Relaxed structures: amorphous C95Si5 at 3.483 g/cm³

A learned potential made each cell by melting and quenching, and DFT then relaxed it at 0 K.

A cell of the glass, at a fixed density (C95Si5), relaxed in r2SCAN+rVV10:
100
Lattice="8.4853 0 0 0 8.4853 0 0 0 8.4853" pbc="T T T"
C 4.383 0.338 0.116
C 4.82 3.524 0.145
C 6.13 3.877 0.206
C 8.401 5.03 0.206
Si 4.499 6.062 0.22
C 1.77 6.292 0.213
C 7.872 2.415 0.441
C 2.359 4.009 0.409
C 6.927 5.044 0.718
C 1.511 0.331 0.809
C 2.447 7.538 0.816
C 6.859 7.451 0.784
C 1.66 2.767 0.909
C 3.83 4.354 0.861
C 1.437 5.025 0.947
C 2.526 1.616 1.033
C 7.215 1.301 1.079
C 8.267 7.11 1.319
C 4.983 0.426 1.493
C 5.906 1.574 1.587
C 5.92 7.709 1.9
C 0.551 8.353 1.88
C 0.93 3.24 2.216
C 6.949 5.149 2.152
C 4.987 6.558 2.161
C 4.287 4.287 2.328
C 2.923 7.752 2.26
C 3.212 1.699 2.408
C 1.439 4.685 2.382
C 3.922 0.446 2.462
C 7.856 0.659 2.47
C 5.792 2.453 2.636
C 7.992 6.218 2.563
C 5.524 5.276 2.7
C 4.381 2.877 2.844
C 1.656 8.176 2.909
C 4.01 7.024 3.148
C 6.75 8.193 3.072
Si 7.228 3.766 3.324
C 0.727 5.609 3.274
C 2.08 1.335 3.372
C 0.977 2.351 3.425
Si 3.034 4.765 3.53
C 8.289 1.44 3.712
C 7.506 7.089 3.713
C 4.38 8.36 3.757
C 1.377 7.069 3.87
C 5.861 1.757 4.031
C 5.809 0.281 4.124
C 5.975 5.083 4.156
C 0.234 4.635 4.346
C 7.219 2.239 4.392
C 4.681 2.649 4.377
C 3.666 6.236 4.391
C 0.241 7.533 4.646
C 1.082 3.364 4.676
C 6.859 6.169 4.673
C 2.598 1.195 4.799
C 2.563 3.563 4.803
C 2.509 7.035 4.813
C 3.344 8.41 4.839
C 3.379 2.401 4.89
C 0.253 0.451 4.989
C 8.102 5.49 5.392
Si 5.865 4.029 5.588
C 6.27 8.401 5.552
C 1.456 1.22 5.745
C 7.583 2.085 5.818
C 4.535 6.595 5.793
C 6.111 6.884 5.788
C 0.625 2.568 5.891
C 0.431 6.735 5.945
C 7.633 0.602 5.988
C 3.991 8.049 6.091
C 1.953 6.758 6.224
C 5.203 0.388 6.428
Si 3.549 3.818 6.439
C 7.318 4.989 6.504
C 6.505 2.6 6.687
C 4.02 5.616 6.867
C 5.384 1.734 7.031
C 2.825 7.923 7.007
C 2.102 0.75 7.111
C 6.858 6.35 7.057
C 0.816 3.337 7.165
C 2.385 5.691 7.204
C 8.203 7.102 7.206
C 8.08 0.113 7.402
C 2.091 4.15 7.397
C 8.104 4.185 7.482
C 4.287 2.524 7.636
C 5.616 0.49 7.816
C 7.09 3.168 7.932
C 0.922 0.795 7.996
C 3.357 1.479 8.231
C 0.712 2.316 8.331
C 3.539 7.633 8.342
C 6.965 0.224 8.449
C 6.316 6.284 8.465
C 0.308 6.479 8.48

A cell of the glass, at a fixed density (C95Si5), relaxed in r2SCAN+rVV10:
100
Lattice="8.4853 0 0 0 8.4853 0 0 0 8.4853" pbc="T T T"
C 0.603 4.581 0.003
C 1.209 0.758 0.09
C 3.549 4.201 0.286
C 6.68 0.295 0.52
C 1.482 5.805 0.464
C 7.724 7.614 0.45
C 1.79 2.27 0.664
C 5.049 6.782 0.739
C 7.909 2.477 0.856
C 6.765 4.718 0.866
C 0.337 0.048 1.044
C 0.686 3.38 0.974
C 2.811 5.373 1.019
C 5.428 2.705 1.177
C 2.749 7.858 1.206
C 5.586 8.093 1.222
C 3.655 6.657 1.341
C 6.822 3.334 1.363
C 5.764 5.489 1.364
C 7.771 0.997 1.504
C 4.295 3.654 1.45
C 2.429 1.924 1.945
Si 1.186 7.111 1.883
C 4.681 0.402 2.014
C 3.166 0.579 1.985
Si 6.988 7.236 2.178
C 5.243 1.705 2.293
C 3.333 3.05 2.388
C 0.731 4.118 2.354
C 4.98 4.674 2.389
C 4.034 6.708 2.778
C 7.337 0.512 2.853
Si 2.461 4.589 2.875
C 1.327 1.913 2.994
C 4.394 2.54 3.229
Si 7.112 3.073 3.203
C 6.294 1.412 3.255
C 0.726 3.092 3.328
C 4.452 7.957 3.263
C 4.259 5.535 3.357
Si 8.46 5.979 3.444
C 3.276 0.348 3.474
C 5.472 3.667 3.501
C 1.027 0.776 3.694
C 2.006 8.409 4.015
C 8.16 0.443 4.095
C 4.011 1.513 4.18
C 5.444 1.022 4.462
C 8.44 3.401 4.525
C 5.293 8.023 4.496
C 8.09 7.495 4.575
C 4.384 5.1 4.783
C 5.53 4.101 4.916
C 2.942 4.538 4.929
C 8.244 4.84 4.946
C 6.639 7.415 5.053
C 3.222 1.862 5.328
C 7.68 1.275 5.37
C 1.871 8.083 5.441
C 6.106 1.585 5.63
C 0.008 2.455 5.643
C 6.829 4.856 5.593
C 4.31 7.465 5.577
C 2.879 3.293 5.748
C 2.227 5.584 5.664
C 2.823 7.027 5.651
C 4.811 6.09 5.763
C 6.27 6.174 5.815
C 0.452 7.682 5.837
C 5.386 2.965 5.936
C 2.372 0.9 6.104
C 0.771 5.278 6.078
C 4.047 2.536 6.274
C 8.123 0.265 6.438
C 1.244 1.853 6.477
C 6.794 8.101 6.451
C 5.837 0.628 6.757
C 1.936 3.133 6.911
C 8.024 3.191 6.896
C 2.822 6.206 6.895
C 0.478 6.588 6.875
C 4.552 8.234 6.939
C 6.982 4.213 7.02
C 0.816 4.082 7.092
C 4.263 5.816 7.112
C 6.493 6.843 7.138
C 5.622 3.59 7.339
C 3.3 0.524 7.367
C 0.355 1.136 7.442
C 3.871 1.987 7.692
C 4.525 4.553 7.728
C 1.749 6.742 7.77
C 5.083 6.942 7.763
C 6.376 1.315 7.948
C 7.768 2.087 7.89
C 7.733 6.524 7.86
C 2.757 2.899 8.186
C 5.321 2.322 8.252
C 7.64 5.078 8.262
C 2.314 8.247 8.299

A cell of the glass, at a fixed density (C95Si5), relaxed in r2SCAN+rVV10:
100
Lattice="8.4853 0 0 0 8.4853 0 0 0 8.4853" pbc="T T T"
C 7.326 0.405 0.073
C 0.726 4.746 0.068
C 7.914 6.659 0.079
Si 3.242 6.026 0.225
C 0.714 7.504 0.241
C 6.522 3.963 0.489
C 4.983 4.257 0.59
C 6.951 2.535 0.766
C 0.145 0.229 0.906
C 4.563 1.882 0.883
C 0.899 1.53 0.997
C 5.741 6.56 1.034
C 1.496 5.432 1.111
C 1.704 6.792 1.128
C 3.45 0.877 1.161
C 2.661 3.156 1.167
C 0.267 3.935 1.343
C 4.674 5.591 1.292
C 7.194 6.161 1.343
C 6.483 0.335 1.352
C 4.198 3.234 1.355
C 5.955 1.712 1.515
C 8.346 2.515 1.537
C 7.37 4.667 1.592
C 5.423 7.851 1.63
C 2.278 1.759 1.672
C 1.786 4.205 1.911
C 4.018 8.2 1.899
C 7.76 8.387 2.126
C 7.736 6.938 2.413
Si 2.648 7.25 2.616
C 4.653 3.195 2.804
C 4.607 5.607 2.761
C 5.762 2.144 2.933
C 6.957 4.342 3.027
C 2.329 1.807 3.15
C 8.227 2.19 3.057
C 4.978 8.154 3.059
C 8.055 0.707 3.3
C 2.388 4.25 3.337
C 5.411 4.515 3.271
C 3.203 5.545 3.435
C 8.372 6.379 3.442
C 2.224 0.293 3.546
C 6.968 2.935 3.527
C 3.4 2.909 3.59
C 5.545 0.869 3.764
C 1.036 2.398 3.847
C 5.012 6.874 3.836
C 0.791 0.221 4.033
C 8.12 4.998 3.965
C 1.232 3.855 4.249
C 0.63 7.285 4.223
C 6.948 0.576 4.324
C 5.158 4.743 4.694
C 3.952 5.624 4.721
C 6.095 6.892 4.841
C 4.701 1.153 5.007
C 3.97 2.576 4.962
C 0.941 1.297 5.073
C 6.574 3.011 5.099
C 1.479 6.811 5.079
C 6.992 7.842 5.179
Si 3.3 8.459 5.151
C 6.982 1.6 5.389
C 5.111 3.467 5.396
C 7.575 5.155 5.377
C 6.159 5.595 5.451
C 1.612 3.621 5.725
C 2.176 1.196 5.949
C 8.346 1.725 5.917
C 2.82 2.541 5.969
C 5.762 1.208 6.065
C 7.445 3.874 6.073
C 3.442 5.538 6.114
C 1.214 5.914 6.098
C 0.195 3.149 6.28
C 2.08 4.847 6.404
C 8.313 6.014 6.381
C 3.297 7.076 6.435
C 1.836 7.184 6.428
C 7.925 7.556 6.462
C 5.893 5.448 6.939
Si 4.561 4.259 7.077
C 5.712 1.561 7.314
C 8.446 2.121 7.32
C 3.469 2.787 7.313
C 1.044 8.023 7.275
C 1.911 0.784 7.384
C 6.958 4.562 7.533
C 3.815 7.539 7.749
C 7.176 7.697 7.724
C 8.138 5.441 7.765
Si 5.559 6.994 7.764
C 4.367 1.684 7.892
C 2.021 4.502 7.856
C 7.099 1.76 8.008
C 3.33 0.458 8.109
C 1.229 1.918 8.084
C 2.333 3.091 8.202

A cell of the glass, at a fixed density (C95Si5), relaxed in r2SCAN+rVV10:
100
Lattice="8.4853 0 0 0 8.4853 0 0 0 8.4853" pbc="T T T"
C 3.827 6.734 0.064
C 0.523 0.078 0.421
C 2.147 2.163 0.37
C 8.306 2.428 0.351
C 1.707 7.635 0.377
C 3.308 0.977 0.461
C 7.89 4.656 0.482
C 2.207 5.072 0.561
C 8.328 6.088 0.597
C 5.838 3.109 0.659
C 6.306 4.539 0.674
C 0.871 1.49 0.761
C 3.587 5.545 0.858
C 2.996 8.068 0.917
C 6.963 2.23 1.028
C 1.316 6.254 1.025
C 6.647 0.762 1.104
C 0.314 3.592 1.14
C 1.831 3.669 1.078
C 4.669 2.82 1.466
C 7.989 8.349 1.54
C 4.293 1.407 1.592
C 6.109 6.691 1.714
C 7.605 6.902 1.664
C 5.81 5.224 1.908
C 5.538 0.629 2.113
C 4.297 5.131 2.081
C 3.925 3.705 2.178
C 0.825 1.65 2.305
C 7.073 2.926 2.404
C 2.476 3.461 2.449
C 3.008 8.182 2.373
C 0.026 2.953 2.493
C 1.329 6.472 2.604
C 0.473 0.271 2.743
C 3.298 1.169 2.708
C 5.453 7.702 2.69
C 2.108 2.048 2.87
C 6.624 4.419 2.914
C 8.31 6.317 2.863
C 7.948 4.977 3.035
C 1.707 7.86 2.957
C 4.029 7.449 3.171
C 3.847 5.91 3.321
Si 6.193 1.806 3.402
C 0.359 3.97 3.525
C 1.851 4.266 3.554
C 2.272 5.681 3.602
C 7.725 7.093 3.99
C 6.22 7.528 3.969
C 8.406 8.472 4.091
C 7.471 1.079 4.304
C 3.526 1.377 4.274
C 2.074 2.062 4.409
C 6.06 4.345 4.369
C 2.1 7.862 4.48
C 3.606 8.236 4.525
C 4.972 5.41 4.559
C 4.245 2.651 4.728
C 6.4 0.228 4.837
C 5.645 2.871 4.8
C 2.154 3.538 4.801
C 8.328 3.611 4.94
C 2.051 6.42 4.959
C 5.508 6.713 5.005
C 0.999 0.079 5.239
C 8.076 2.064 5.193
C 3.495 3.709 5.216
C 7.837 6.214 5.197
C 7.267 4.694 5.273
C 1.025 1.565 5.399
C 4.06 5.001 5.609
C 4.318 7.481 5.604
C 1.095 3.772 5.8
C 0.744 6.268 5.872
C 3.345 6.314 5.905
C 6.647 6.815 5.984
C 6.717 8.228 6.03
C 5.874 2.316 6.253
C 0.893 7.73 6.514
C 7.365 1.943 6.553
C 1.172 2.485 6.625
C 0.944 4.959 6.742
Si 4.824 0.671 6.77
C 6.952 4.724 6.764
C 7.243 0.496 7.118
Si 3.447 3.793 7.208
C 6.765 6.146 7.228
C 2.926 6.502 7.301
C 3.105 0.826 7.409
C 2.403 2.21 7.402
C 8.332 2.755 7.408
Si 5.569 3.742 7.437
C 2.124 7.767 7.387
C 8.171 4.293 7.473
C 2.207 5.154 7.561
C 8.359 8.132 7.591
C 7.856 6.773 7.913
C 6.11 0.302 8.171
Si 5.622 6.993 8.452

A cell of the glass, at a fixed density (C95Si5), relaxed in r2SCAN+rVV10:
100
Lattice="8.4853 0 0 0 8.4853 0 0 0 8.4853" pbc="T T T"
C 6.535 7.091 0.013
C 0.003 0.334 0.068
C 1.692 6.585 0.226
Si 3.769 5.426 0.509
Si 1.61 2.221 0.808
C 8.077 4.365 0.931
C 2.151 8.055 0.93
Si 1.423 4.738 1.044
C 3.662 7.99 1.061
C 3.991 2.964 1.177
C 5.478 3.455 1.202
C 5.753 0.929 1.281
Si 8.02 2.461 1.315
C 8.16 0.445 1.511
C 6.485 7.047 1.55
C 3.119 4.097 1.635
C 6.224 2.266 1.652
C 3.878 6.602 1.783
C 4.426 0.576 1.933
C 6.796 0.021 1.95
C 7.373 4.808 2.131
C 3.761 1.911 2.232
C 5.832 4.569 2.248
C 1.947 0.071 2.335
C 7.488 6.236 2.275
C 5.288 6.331 2.265
C 2.268 1.602 2.43
C 0.529 8.27 2.559
C 0.255 6.771 2.791
C 1.386 5.875 2.907
C 2.811 6.382 2.996
C 7.953 2.756 3.148
C 3.308 4.035 3.147
C 6.465 2.435 3.156
C 8.126 4.208 3.35
C 1.041 4.601 3.309
C 2.866 7.871 3.323
C 4.377 8.346 3.308
C 4.212 2.883 3.46
C 5.589 3.612 3.475
C 7.026 0.162 3.602
C 5.226 7.059 3.6
C 7.49 6.35 3.746
C 0.06 0.388 3.81
C 1.756 2.152 3.778
C 0.309 1.837 3.948
C 2.03 3.687 3.87
C 3.432 5.348 3.96
C 6.233 1.267 4.164
C 6.595 7.392 4.233
C 4.774 0.753 4.472
C 7.472 4.963 4.469
C 4.458 6.248 4.575
C 2.4 8.169 4.647
C 3.998 1.975 4.702
C 6.037 4.257 4.774
C 0.943 8.112 4.814
C 2.556 1.421 4.86
C 2.573 4.512 5.081
C 8.227 2.182 5.24
C 6.834 1.923 5.353
C 3.492 7.216 5.436
C 5.35 5.408 5.491
C 6.026 3.071 5.818
C 6.605 7.407 5.765
C 4.354 8.396 5.842
C 7.86 5.255 5.903
C 0.42 7.513 5.853
C 4.575 2.62 5.951
C 1.904 5.423 6.028
C 1.88 1.63 6.144
C 0.713 2.465 6.198
C 3.604 3.829 6.166
C 6.576 5.99 6.261
C 0.641 6.121 6.323
C 5.507 7.904 6.435
C 4.362 5.1 6.549
C 3.123 6.155 6.512
C 7.743 8.06 6.51
C 0.702 3.544 7.033
C 7.898 4.216 7.043
C 3.626 0.462 7.134
C 2.216 0.806 7.155
C 6.688 3.239 7.209
Si 7.338 1.33 7.251
C 4.533 1.638 7.405
C 3.035 3.455 7.453
C 6.448 5.802 7.799
C 5.145 5.027 7.885
C 0.353 6.356 7.879
C 2.994 6.609 7.864
C 7.915 7.566 7.936
C 5.46 7.894 7.863
C 1.769 3.65 7.995
C 5.731 0.879 8.145
C 3.96 7.81 8.122
C 4.13 2.82 8.173
C 5.535 3.64 8.179
C 7.807 5.144 8.172
C 1.535 0.56 8.428

A cell of the glass, at a fixed density (C95Si5), relaxed in r2SCAN+rVV10:
100
Lattice="8.4853 0 0 0 8.4853 0 0 0 8.4853" pbc="T T T"
C 0.446 0.2 0.164
C 0.143 5.929 0.41
C 7.99 7.336 0.364
Si 4.567 7.954 0.423
C 5.745 2.396 0.525
C 3.602 5.809 0.502
C 1.458 2.631 0.569
C 2.367 1.238 0.678
C 7.948 1.335 0.672
C 2.231 3.964 0.935
C 2.273 6.933 0.948
C 7.868 3.868 0.961
C 1.605 8.476 1.044
C 5.225 1.141 1.155
C 0.106 2.595 1.261
C 3.616 3.71 1.422
C 6.406 3.537 1.564
C 0.134 4.976 1.728
C 5.767 4.956 1.729
C 4.227 5.083 1.736
C 7.456 7.606 1.782
C 7.449 0.611 1.904
Si 3.626 1.423 1.886
C 1.608 4.716 2.103
C 2.174 6.199 2.322
C 4.284 7.479 2.262
C 6.014 0.749 2.354
C 5.822 7.72 2.524
C 3.197 2.915 2.665
Si 1.592 0.207 2.8
C 3.686 6.15 2.765
C 8.208 2.544 2.877
C 3.477 0.094 3.009
C 8.307 1.063 3.012
C 6.679 2.995 3.013
C 7.972 5.437 3
C 8.273 6.875 2.99
C 6.422 5.407 3.08
C 1.987 3.716 3.242
C 1.258 7.017 3.253
C 5.76 1.828 3.382
C 4.201 2.534 3.695
C 6.213 6.906 3.679
C 0.545 3.303 3.856
C 6.12 4.222 4.006
C 7.996 0.367 4.205
C 7.571 7.411 4.215
C 0.15 4.752 4.269
C 3.949 6.205 4.303
C 4.795 3.644 4.437
C 3.536 0.187 4.475
C 2.479 4.191 4.574
C 1.619 6.753 4.682
C 5.221 6.976 4.71
C 5.92 1.43 4.801
C 3.341 1.741 4.884
C 3.847 4.713 4.93
C 1.48 5.235 4.922
C 4.925 0.036 5.048
C 2.981 7.238 5.007
C 0.726 2.538 5.175
C 0.138 1.095 5.263
C 2.229 2.78 5.357
C 5.262 2.659 5.526
C 6.456 4.697 5.458
C 7.844 5.138 5.508
C 7.917 6.701 5.597
C 7.118 1.311 5.719
C 5.635 6.286 5.944
C 0.797 7.302 5.94
C 0.85 0.272 6.136
C 4.231 1.834 6.158
C 6.097 3.49 6.388
C 1.453 5.17 6.419
C 4.694 0.432 6.482
C 3.956 4.787 6.507
C 6.819 6.924 6.547
C 3.115 7.107 6.54
C 0.118 3.089 6.58
C 0.07 4.578 6.745
C 7.231 2.555 6.787
C 4.328 6.189 6.786
C 2.389 3.018 6.863
C 1.667 6.557 6.94
C 2.592 4.456 7.044
Si 6.37 0.414 7.151
C 1.239 0.909 7.35
C 3.576 8.332 7.334
C 3.508 2.226 7.376
C 5.079 4.034 7.398
C 1.143 2.476 7.503
C 2.725 0.964 7.751
C 6.889 7.389 7.89
C 6.884 1.851 8.143
C 7.886 4.841 8.138
C 4.659 6.317 8.188
C 4.496 3.022 8.357
C 2.464 4.989 8.408
Si 6.086 5.293 8.414
C 1.516 6.173 8.41
